Relaxed surfaces of Sc6Pd7Al16 (Fm-3m)

Miller indices refer to the conventional cell with roughly a = 12.4 Å. A slab's termination, or an adsorbate's site, needn't be the most stable one. Unless it was free, the lattice is the bulk crystal's, which may come from another functional.

A (111) slab (32 Al, 14 Pd and 12 Sc atoms, net moment 4.3 μB), relaxed in r2SCAN with the first 22 atoms held:
58
Lattice="8.774 0 0 -4.387 7.5985 0 0 0 27.8823" pbc="T T F"
Al 0 2.631 11.546
Al -2.109 6.283 11.546
Al 2.109 6.283 11.546
Al 0 0 12.394
Pd 2.194 1.266 12.407
Pd 6.581 1.266 12.407
Al 4.387 2.533 12.421
Pd 0 5.066 12.407
Pd 4.387 5.066 12.407
Al -2.109 3.848 13.268
Al 2.109 3.848 13.268
Al 0 7.501 13.268
Sc 0 1.945 14.614
Sc -2.702 6.626 14.614
Sc 2.702 6.626 14.614
Al 2.935 1.695 14.791
Al 5.839 1.695 14.791
Al 4.387 4.209 14.791
Al 0 5.066 14.99
Pd 4.387 0 15.989
Pd -2.194 3.799 15.989
Pd 2.194 3.799 15.989
Sc 2.65 1.53 7.517
Sc 6.124 1.53 7.517
Al -1.389 4.264 7.537
Al 1.389 4.264 7.537
Sc 4.387 4.538 7.517
Al 0 6.67 7.537
Al 0 0 7.886
Pd 0 2.573 8.871
Pd -2.158 6.312 8.871
Pd 2.158 6.312 8.871
Al 0 5.066 9.804
Al 1.453 0.839 10.019
Al 7.321 0.839 10.019
Al 4.387 5.921 10.019
Sc 4.387 0.571 10.169
Sc 2.688 3.514 10.169
Sc 6.086 3.514 10.169
Al 4.387 2.533 16.986
Al 0 3.397 17.208
Al -1.445 5.9 17.208
Al 1.445 5.9 17.208
Sc 1.736 1.002 17.372
Sc 7.038 1.002 17.372
Sc 4.387 5.594 17.372
Al 4.387 0.064 18.825
Al 2.249 3.767 18.825
Al 6.525 3.767 18.825
Pd 0 2.477 19.521
Pd 4.387 2.533 19.465
Pd -2.242 6.36 19.521
Pd 2.242 6.36 19.521
Al 0 5.066 19.706
Al 0 0 19.927
Al 2.295 1.325 20.274
Al 6.479 1.325 20.274
Al 4.387 4.948 20.274

A (110) slab (48 Al, 21 Pd and 18 Sc atoms, net moment 6.3 μB), relaxed in r2SCAN with the first 29 atoms held:
87
Lattice="8.774 0 0 0 12.4083 0 0 0 26.6094" pbc="T T F"
Pd 0 0 11.837
Al 1.452 2.076 11.837
Al 7.322 2.076 11.837
Sc 4.387 2.382 11.837
Al 2.278 4.713 11.837
Al 6.496 4.713 11.837
Pd 0 6.204 11.837
Pd 4.387 6.204 11.837
Al 2.278 7.695 11.837
Al 6.496 7.695 11.837
Sc 4.387 10.026 11.837
Al 1.452 10.333 11.837
Al 7.322 10.333 11.837
Al 0 4.129 13.289
Al 0 8.28 13.289
Sc 2.702 0 13.522
Sc 6.072 0 13.522
Al 4.387 4.713 13.946
Al 4.387 7.695 13.946
Pd 2.194 3.102 14.031
Pd 6.581 3.102 14.031
Pd 2.194 9.306 14.031
Pd 6.581 9.306 14.031
Al 0 1.491 14.115
Al 0 10.917 14.115
Sc 1.685 6.204 14.539
Sc 7.089 6.204 14.539
Al 4.387 2.076 14.772
Al 4.387 10.333 14.772
Al 2.976 4.035 7.293
Al 5.798 4.035 7.293
Al 2.976 8.373 7.293
Al 5.798 8.373 7.293
Al 2.099 1.465 7.445
Al 6.675 1.465 7.445
Al 2.099 10.943 7.445
Al 6.675 10.943 7.445
Sc 0 3.608 7.467
Sc 0 8.8 7.467
Pd 0 0 7.628
Pd 4.387 0 7.611
Pd 4.387 6.204 7.627
Al 4.387 2.122 8.831
Al 4.387 10.286 8.831
Sc 1.746 6.204 9.069
Sc 7.028 6.204 9.069
Al 0 1.5 9.585
Al 0 10.909 9.585
Pd 2.225 3.157 9.702
Pd 6.549 3.157 9.702
Al 4.387 4.693 9.714
Al 4.387 7.716 9.714
Pd 2.225 9.251 9.702
Pd 6.549 9.251 9.702
Sc 2.696 0 10.128
Sc 6.078 0 10.128
Al 0 4.186 10.308
Al 0 8.223 10.308
Pd 4.387 6.204 16.073
Pd 0 0 16.158
Pd 4.387 0 16.216
Al 2.11 1.482 16.191
Al 6.664 1.482 16.191
Sc 0 3.824 16.231
Sc 0 8.585 16.231
Al 2.11 10.927 16.191
Al 6.664 10.927 16.191
Al 2.944 4.144 16.261
Al 5.83 4.144 16.261
Al 2.944 8.265 16.261
Al 5.83 8.265 16.261
Al 4.387 2.091 17.757
Al 4.387 10.318 17.757
Sc 1.71 6.204 17.991
Sc 7.064 6.204 17.991
Pd 2.095 2.994 18.323
Pd 6.679 2.994 18.323
Pd 2.095 9.414 18.323
Pd 6.679 9.414 18.323
Al 0 1.461 18.42
Al 0 10.948 18.42
Al 4.387 4.747 18.51
Al 4.387 7.661 18.51
Sc 2.559 0 18.712
Sc 6.215 0 18.712
Al 0 4.121 19.14
Al 0 8.287 19.14

A (100) slab (32 Al, 14 Pd and 12 Sc atoms, net moment 3.2 μB), relaxed in r2SCAN with the first 21 atoms held:
58
Lattice="8.774 0 0 0 8.774 0 0 0 26.7239" pbc="T T F"
Pd 0 0 11.579
Pd 4.387 0 11.579
Sc 2.702 2.702 11.579
Sc 6.072 2.702 11.579
Pd 0 4.387 11.579
Sc 2.702 6.072 11.579
Sc 6.072 6.072 11.579
Al 2.109 0 13.07
Al 6.665 0 13.07
Al 0 2.109 13.07
Al 0 6.665 13.07
Al 4.387 1.452 13.654
Al 1.452 4.387 13.654
Al 7.322 4.387 13.654
Al 4.387 7.322 13.654
Sc 4.387 4.387 13.961
Pd 2.194 2.194 14.681
Pd 6.581 2.194 14.681
Pd 2.194 6.581 14.681
Pd 6.581 6.581 14.681
Sc 0 0 15.4
Al 3.038 0 7.51
Al 5.736 0 7.51
Al 0 3.038 7.51
Al 0 5.736 7.51
Sc 0 0 8.065
Pd 2.037 2.037 8.671
Pd 6.737 2.037 8.671
Pd 2.037 6.737 8.671
Pd 6.737 6.737 8.671
Sc 4.387 4.387 9.127
Al 4.387 1.485 9.434
Al 1.485 4.387 9.434
Al 7.289 4.387 9.434
Al 4.387 7.289 9.434
Al 2.169 0 10.201
Al 6.605 0 10.201
Al 0 2.169 10.201
Al 0 6.605 10.201
Al 2.913 0 15.76
Al 5.861 0 15.76
Al 0 2.913 15.76
Al 0 5.861 15.76
Al 4.387 2.23 16.227
Al 2.23 4.387 16.227
Al 6.544 4.387 16.227
Al 4.387 6.544 16.227
Pd 4.387 4.387 17.392
Pd 4.387 0 17.84
Sc 1.774 1.774 17.784
Sc 7 1.774 17.784
Pd 0 4.387 17.84
Sc 1.774 7 17.784
Sc 7 7 17.784
Al 4.387 2.336 19.041
Al 2.336 4.387 19.041
Al 6.438 4.387 19.041
Al 4.387 6.438 19.041

A (331) slab (64 Al, 28 Pd and 24 Sc atoms, net moment 8 μB), relaxed in r2SCAN with the first 47 atoms held:
116
Lattice="8.774 0 0 4.387 19.1225 0 0 0 27.5864" pbc="T T F"
Al 6.496 17.671 11.596
Al 11.052 17.671 11.596
Al 4.387 8.013 11.706
Sc 4.387 15.403 12.131
Al 4.387 2.353 12.191
Al 8.774 8.732 12.212
Al 7.322 15.104 12.201
Al 10.226 15.104 12.201
Al 4.387 5.11 12.39
Pd 2.194 3.523 12.678
Pd 6.581 3.523 12.678
Pd 8.774 13.084 12.678
Al 8.774 1.935 12.965
Al 8.774 17.435 13.143
Al 8.774 4.692 13.164
Sc 4.387 10.765 13.224
Al 7.322 11.064 13.154
Al 10.226 11.064 13.154
Al 4.387 18.155 13.649
Al 2.278 8.497 13.759
Al 6.496 8.497 13.759
Sc 2.702 0.62 13.885
Sc 6.072 0.62 13.885
Pd 4.387 7.045 14.101
Pd 8.774 7.045 14.101
Pd 6.581 16.606 14.101
Pd 10.968 16.606 14.101
Sc 6.072 13.47 14.317
Sc 11.476 13.47 14.317
Al 2.278 5.594 14.443
Al 6.496 5.594 14.443
Al 8.774 15.058 14.553
Al 1.452 3.027 15.048
Al 7.322 3.027 15.048
Sc 4.387 3.325 14.978
Al 8.774 9.398 15.038
Al 4.387 15.778 15.059
Al 8.774 12.155 15.237
Pd 8.774 1.006 15.524
Pd 6.581 10.568 15.524
Pd 10.968 10.568 15.524
Al 4.387 8.98 15.811
Al 8.774 5.358 15.99
Al 4.387 11.737 16.011
Al 5.839 18.109 16
Al 11.709 18.109 16
Sc 8.774 17.81 16.071
Al 8.774 3.357 7.516
Al 4.387 4.008 7.987
Sc 1.726 5.614 8.245
Sc 7.048 5.614 8.245
Pd 2.09 2.402 8.553
Pd 6.684 2.402 8.553
Al 8.774 0.906 8.794
Sc 6.941 18.536 8.824
Sc 10.607 18.536 8.824
Al 4.387 1.654 9.295
Al 3.003 8.127 9.284
Al 5.771 8.127 9.284
Sc 8.774 8.393 9.367
Al 4.387 14.42 9.381
Al 4.387 17.181 9.45
Pd 4.387 6.067 9.928
Pd 6.491 15.704 9.896
Pd 11.057 15.704 9.896
Al 8.774 14.007 10.112
Al 4.387 10.362 10.152
Al 8.774 16.736 10.236
Al 2.947 4.011 10.288
Al 5.827 4.011 10.288
Sc 8.774 3.721 10.388
Al 8.774 11.136 10.798
Al 2.105 1.434 10.953
Al 6.669 1.434 10.953
Sc 6.096 12.669 10.968
Sc 11.452 12.669 10.968
Pd 0 0.004 11.325
Pd 2.221 9.558 11.269
Pd 6.553 9.558 11.269
Pd 8.774 19.12 11.259
Sc 1.7 6.446 11.444
Sc 7.074 6.446 11.444
Al 4.387 6.061 16.501
Al 6.644 15.494 16.724
Al 10.904 15.494 16.724
Sc 7.04 7.686 16.784
Sc 10.508 7.686 16.784
Pd 2.23 4.587 16.87
Pd 6.544 4.587 16.87
Pd 4.387 14.098 16.882
Pd 8.774 14.071 16.889
Sc 2.694 1.421 17.134
Sc 6.08 1.421 17.134
Al 8.774 2.975 17.345
Al 6.65 12.671 17.303
Al 10.898 12.671 17.303
Sc 8.774 10.603 17.757
Al 4.387 3.75 17.966
Al 2.978 10.195 18.021
Al 5.796 10.195 18.021
Al 4.387 16.416 17.994
Al 8.774 0.009 18.172
Pd 4.387 8.018 18.173
Pd 6.632 17.65 18.313
Pd 10.916 17.65 18.313
Al 8.774 16.069 18.492
Sc 8.774 5.517 18.928
Al 2.976 6.001 18.995
Al 5.798 6.001 18.995
Al 8.774 18.634 19.148
Al 2.118 3.468 19.438
Al 6.656 3.468 19.438
Pd 4.387 1.923 19.634
Pd 8.774 2.068 19.589
Al 2.094 0.666 19.932
Al 6.68 0.666 19.932

A (311) slab (48 Al, 21 Pd and 18 Sc atoms, net moment 3.8 μB), relaxed in r2SCAN with the first 36 atoms held:
87
Lattice="8.774 0 0 -4.387 14.55 0 0 0 26.2162" pbc="T T F"
Sc -2.702 10.381 11.191
Sc 2.702 10.381 11.191
Al 0 0.895 11.284
Al 4.387 5.738 11.297
Al -2.109 7.301 11.388
Al 2.109 7.301 11.388
Al 4.387 0.051 11.532
Pd 2.194 4.63 11.91
Pd 6.581 4.63 11.91
Pd 0 11.905 11.91
Al 0 9.208 12.287
Al 2.278 1.959 12.431
Al 6.496 1.959 12.431
Al 0 3.521 12.522
Al 4.387 8.364 12.535
Sc -2.702 13.428 12.628
Sc 2.702 13.428 12.628
Al 4.387 3.866 13.331
Sc 0 6.307 13.496
Pd 0 1.323 13.78
Pd 4.387 1.323 13.78
Al 2.935 6.176 13.773
Al 5.839 6.176 13.773
Pd -2.194 8.598 13.78
Pd 2.194 8.598 13.78
Al -1.452 11.02 13.787
Al 1.452 11.02 13.787
Sc 4.387 10.889 14.064
Al 0 13.329 14.23
Sc 1.685 3.767 14.932
Sc 7.089 3.767 14.932
Al 0 8.831 15.025
Al 4.387 13.675 15.039
Al 2.278 0.687 15.129
Al 6.496 0.687 15.129
Al 4.387 7.987 15.273
Sc 2.522 2.378 7.561
Sc 6.252 2.378 7.561
Al 0 12.383 7.604
Al -2.346 13.885 7.711
Al 2.346 13.885 7.711
Al 0 6.58 7.905
Pd 0 4.019 8.226
Pd -2.161 11.171 8.337
Pd 2.161 11.171 8.337
Al 0 1.143 8.47
Al 4.387 0.415 8.61
Al -2.087 8.524 8.691
Al 2.087 8.524 8.691
Al 4.387 10.032 8.681
Sc 2.6 5.57 8.945
Sc 6.174 5.57 8.945
Al 0 10.397 9.537
Sc 4.387 12.847 9.716
Pd 4.387 7.846 9.942
Al 1.433 3.086 10.048
Al 7.341 3.086 10.048
Pd 2.25 0.695 10.125
Pd 6.524 0.695 10.125
Al -1.451 12.809 10.052
Al 1.451 12.809 10.052
Sc 4.387 2.96 10.176
Pd 0 7.926 10.183
Al 0 5.4 10.536
Pd 4.387 5.248 15.578
Pd -2.127 12.652 15.698
Pd 2.127 12.652 15.698
Al 4.387 2.711 15.922
Al -2.282 9.98 16.285
Al 2.282 9.98 16.285
Al 0 11.461 16.297
Al 0 1.734 16.363
Sc -1.75 6.934 16.451
Sc 1.75 6.934 16.451
Sc 0 14.446 17.041
Al 4.387 11.835 17.059
Pd 2.338 2.021 17.331
Pd 6.436 2.021 17.331
Pd 4.387 9.246 17.31
Pd 0 9.193 17.361
Al 2.941 4.536 17.646
Al 5.833 4.536 17.646
Al -3.04 14.197 17.566
Al 3.04 14.197 17.566
Sc 0 4.327 17.67
Al 4.387 6.778 17.86
Al 4.387 2.451 18.656

A (210) slab (64 Al, 28 Pd and 24 Sc atoms, net moment 6 μB), relaxed in r2SCAN with the first 46 atoms held:
116
Lattice="12.4083 0 0 -6.2042 13.8729 0 0 0 25.8913" pbc="T T F"
Sc 6.204 0.644 11.16
Al 4.129 5.559 11.297
Al 8.28 5.559 11.297
Al -1.491 11.765 11.451
Al 1.491 11.765 11.451
Al -1.491 4.775 11.558
Al 1.491 4.775 11.558
Sc 6.204 10.033 11.582
Pd 0 2.775 12.225
Sc 3.822 2.775 12.225
Sc 8.586 2.775 12.225
Al -2.076 7.395 12.215
Al 2.076 7.395 12.215
Pd -3.102 9.711 12.225
Pd 3.102 9.711 12.225
Al -4.129 12.027 12.235
Al 4.129 12.027 12.235
Al 1.491 0.774 12.892
Al 10.917 0.774 12.892
Sc 0 9.389 12.869
Al 4.713 7.657 12.999
Al 7.695 7.657 12.999
Al -2.076 13.863 13.154
Al 2.076 13.863 13.154
Sc 6.204 4.905 13.291
Pd 3.102 5.549 13.613
Pd 9.306 5.549 13.613
Pd 0 12.486 13.613
Pd 6.204 12.486 13.613
Sc 0 6.193 13.934
Al -2.076 11.109 14.072
Al 2.076 11.109 14.072
Al -1.491 3.441 14.226
Al 1.491 3.441 14.226
Al 4.713 10.324 14.333
Al 7.695 10.324 14.333
Sc 6.204 1.709 14.356
Pd 3.102 1.387 15
Pd 9.306 1.387 15
Al 4.129 3.703 15.01
Al 8.28 3.703 15.01
Sc -2.382 8.324 15
Sc 2.382 8.324 15
Pd 6.204 8.324 15
Al -4.129 12.945 14.99
Al 4.129 12.945 14.99
Al -1.498 10.419 7.559
Al 1.498 10.419 7.559
Al 2.075 2.647 7.686
Al 10.333 2.647 7.686
Sc 0 8.012 7.876
Pd -3.029 8.505 8.211
Pd 3.029 8.505 8.211
Pd 0 1.408 8.299
Al 2.156 0.016 8.366
Al 10.252 0.016 8.366
Pd 6.204 1.045 8.417
Sc 6.204 8.825 8.393
Al 4.77 6.229 8.685
Al 7.638 6.229 8.685
Al -1.543 12.981 8.775
Al 1.543 12.981 8.775
Sc 0 4.322 8.98
Al 4.083 1.833 9.331
Al 8.325 1.833 9.331
Al -2.103 6.475 9.359
Al 2.103 6.475 9.359
Sc -3.725 11.101 9.446
Sc 3.725 11.101 9.446
Pd 3.026 4.14 9.478
Pd 9.382 4.14 9.478
Pd 0 11.059 9.597
Sc 6.204 3.868 10.024
Al -1.477 9.092 10.198
Al 1.477 9.092 10.198
Al 1.53 2.04 10.309
Al 10.878 2.04 10.309
Al 4.157 8.304 10.38
Al 8.251 8.304 10.38
Sc 6.204 13.211 10.406
Pd 0 6.878 10.804
Pd -3.13 13.871 10.855
Pd 3.13 13.871 10.855
Pd 6.204 6.971 10.989
Al 4.709 6.335 15.541
Al 7.699 6.335 15.541
Sc 0 1.107 15.705
Al -1.473 13.224 15.712
Al 1.473 13.224 15.712
Al -2.072 5.513 16.049
Al 2.072 5.513 16.049
Sc 0 10.441 16.061
Pd 0 4.076 16.159
Pd 6.204 4.268 16.401
Pd -3.184 11.146 16.44
Pd 3.184 11.146 16.44
Sc 6.204 11.769 16.618
Al 2.131 2.896 16.98
Al 10.277 2.896 16.98
Al 4.767 9.194 17.032
Al 7.642 9.194 17.032
Al 4.764 2.104 17.148
Al 7.644 2.104 17.148
Sc 0 7.292 17.143
Pd 3.34 7.175 17.511
Pd 9.068 7.175 17.511
Pd 6.204 0.05 17.577
Sc 2.582 0.081 17.628
Sc 9.826 0.081 17.628
Al 4.036 4.717 17.758
Al 8.372 4.717 17.758
Al -2.081 9.306 17.808
Al 2.081 9.306 17.808
Sc 6.204 6.783 18.014
Al -1.449 11.943 18.193
Al 1.449 11.943 18.193

A (211) slab (80 Al, 35 Pd and 30 Sc atoms, net moment 12.9 μB), relaxed in r2SCAN with the first 50 atoms held:
145
Lattice="8.774 0 0 0 21.4918 0 0 0 27.6619" pbc="T T F"
Sc 1.685 9.37 11.543
Sc 7.089 9.37 11.543
Al 4.387 2.384 11.659
Al 1.452 16.711 11.678
Al 7.322 16.711 11.678
Sc 4.387 16.534 11.928
Al 4.387 8.025 12.418
Pd 0 0 12.516
Pd 4.387 0 12.516
Al 0 2.583 12.516
Al 0 7.151 12.516
Pd 4.387 10.746 12.516
Al 0 14.341 12.516
Al 0 18.909 12.516
Al 4.387 13.467 12.613
Sc 4.387 4.957 13.103
Al 1.452 4.78 13.354
Al 7.322 4.78 13.354
Al 4.387 19.108 13.372
Sc 1.685 12.121 13.488
Sc 7.089 12.121 13.488
Al 2.109 20.631 13.733
Al 6.665 20.631 13.733
Pd 2.194 7.164 13.782
Pd 6.581 7.164 13.782
Al 2.278 15.189 13.831
Al 6.496 15.189 13.831
Pd 2.194 17.91 13.782
Pd 6.581 17.91 13.782
Sc 2.702 2.207 14.076
Sc 6.072 2.207 14.076
Al 2.935 9.548 14.21
Al 5.839 9.548 14.21
Al 0 16.711 14.192
Sc 0 9.37 14.461
Al 0 0.861 14.951
Pd 0 3.582 15.049
Al 4.387 7.177 15.049
Al 4.387 11.745 15.049
Pd 0 14.328 15.049
Pd 4.387 14.328 15.049
Al 4.387 16.911 15.049
Al 4.387 21.479 15.049
Al 0 6.303 15.146
Sc 0 19.285 15.636
Al 0 11.944 15.905
Al 2.935 19.108 15.887
Al 5.839 19.108 15.887
Sc 2.702 4.957 16.021
Sc 6.072 4.957 16.021
Al 0 21.231 7.528
Pd 4.387 14.269 7.638
Al 0 16.824 7.584
Al 0 11.744 7.714
Pd 0 14.32 7.742
Al 1.444 18.992 8.145
Al 7.33 18.992 8.145
Sc 4.387 19.197 8.173
Al 4.387 11.827 8.252
Al 2.124 13.372 8.559
Al 6.65 13.372 8.559
Sc 1.84 5.069 8.66
Sc 6.934 5.069 8.66
Pd 2.169 10.665 8.791
Pd 6.605 10.665 8.791
Al 2.276 8.015 8.867
Al 6.498 8.015 8.867
Sc 2.655 16.42 8.913
Sc 6.119 16.42 8.913
Pd 2.054 21.411 8.908
Pd 6.72 21.411 8.908
Al 2.977 2.322 8.991
Al 5.797 2.322 8.991
Al 0 9.46 9.025
Sc 0 2.168 9.405
Al 4.387 0.095 9.873
Pd 0 7.122 9.924
Al 4.387 9.628 9.882
Al 4.387 4.492 10.019
Pd 4.387 7.023 9.985
Al 4.387 14.287 10.02
Al 0 15.194 9.958
Pd 0 17.96 10.074
Al 0 20.54 10.159
Sc 0 12.137 10.635
Al 2.958 11.932 10.791
Al 5.816 11.932 10.791
Al 0 4.779 10.86
Sc 2.685 19.332 10.913
Sc 6.089 19.332 10.913
Pd 2.17 3.538 11.222
Pd 6.604 3.538 11.222
Al 2.111 0.882 11.32
Al 6.663 0.882 11.32
Al 2.293 6.33 11.252
Al 6.481 6.33 11.252
Pd 2.206 14.32 11.278
Pd 6.568 14.32 11.278
Pd 2.144 0 16.206
Pd 6.63 0 16.206
Al 2.272 13.472 16.241
Al 6.502 13.472 16.241
Al 2.133 8.002 16.331
Al 6.641 8.002 16.331
Pd 2.225 10.779 16.372
Pd 6.549 10.779 16.372
Sc 1.685 16.537 16.649
Sc 7.089 16.537 16.649
Al 1.443 2.373 16.714
Al 7.331 2.373 16.714
Al 4.387 9.566 16.786
Sc 4.387 2.265 17.022
Pd 0 7.193 17.395
Al 4.387 15.316 17.435
Al 0 9.731 17.456
Al 0 4.638 17.645
Al 0 14.322 17.591
Pd 4.387 17.971 17.607
Al 0 0.018 17.708
Pd 4.387 7.236 17.7
Al 4.387 20.717 17.763
Sc 4.387 12.246 18.098
Al 4.387 4.844 18.531
Al 1.424 11.986 18.495
Al 7.35 11.986 18.495
Sc 1.744 19.318 18.542
Sc 7.03 19.318 18.542
Pd 2.164 3.661 18.694
Pd 6.61 3.661 18.694
Pd 2.285 14.356 18.721
Pd 6.489 14.356 18.721
Al 2.353 0.919 18.809
Al 6.421 0.919 18.809
Al 2.083 6.297 18.79
Al 6.691 6.297 18.79
Sc 2.492 9.185 19.037
Sc 6.282 9.185 19.037
Al 0 2.336 19.206
Al 2.976 16.768 19.384
Al 5.798 16.768 19.384
Sc 0 16.496 19.514
Al 0 7.886 19.916
Pd 0 10.433 19.86
Al 4.387 14.586 20.048
Al 0 13.558 20.161
